Relaxed point defects in CmN (Fm-3m)

Each is one defect in a periodic cell, named by the atoms that it adds and removes. Nearby atoms may have rearranged, and its site needn't be the most stable one. Unless it was free, the lattice is the bulk crystal's, which may come from another functional.

O in place of one N atom (Cm27N26O, net moment 188.9 μB), relaxed in r2SCAN:
54
Lattice="-7.5544 0 7.5544 0 -7.5544 7.5544 15.1088 15.1088 -15.1088" pbc="T T T"
Cm 10.073 10.073 -10.036
N 7.557 7.557 -7.552
N 12.588 7.557 -7.552
N 10.073 10.073 -7.572
N 7.557 12.588 -7.552
Cm 5.038 5.038 -5.036
Cm 10.073 5.073 -5.036
N 10.073 7.537 -5.036
Cm 7.552 7.552 -5.036
Cm 5.073 10.073 -5.036
N 7.537 10.073 -5.036
N 2.518 2.518 -2.501
Cm 5.038 2.518 -2.516
Cm 2.518 5.038 -2.516
N 5.034 5.034 -2.52
Cm 7.553 5.037 -2.517
N 10.073 5.025 -2.529
Cm 5.037 7.553 -2.517
N 7.557 7.557 -2.52
N 5.025 10.073 -2.529
N 2.518 0.011 0.011
N 0.011 2.518 0.011
Cm 2.518 2.518 -0.037
N 5.025 2.518 0.011
Cm 7.552 2.518 -0.002
N 2.518 5.025 0.011
Cm 5.037 5.037 -0.001
Cm 2.518 7.552 -0.002
Cm 7.553 7.553 -0.001
Cm -0.002 -2.516 2.518
N 2.518 -2.501 2.518
Cm -2.516 -0.002 2.518
N 0.011 0.011 2.518
Cm 2.518 -0.037 2.518
N 5.025 0.011 2.518
N -2.501 2.518 2.518
Cm -0.037 2.518 2.518
O 2.518 2.518 2.518
N 0.011 5.025 2.518
N 5.025 5.025 2.518
Cm -0.002 -5.036 5.038
Cm -2.517 -2.517 5.037
N 0.002 -2.52 5.034
Cm -5.036 -0.002 5.038
N -2.52 0.002 5.034
Cm -0.001 -0.001 5.037
N 2.518 0.011 5.025
N 0.011 2.518 5.025
Cm -2.516 -5.036 7.552
Cm -5.036 -2.516 7.552
N -2.52 -2.52 7.557
Cm -0.001 -2.517 7.553
Cm -2.517 -0.001 7.553
Cm -5.036 -5.036 10.073
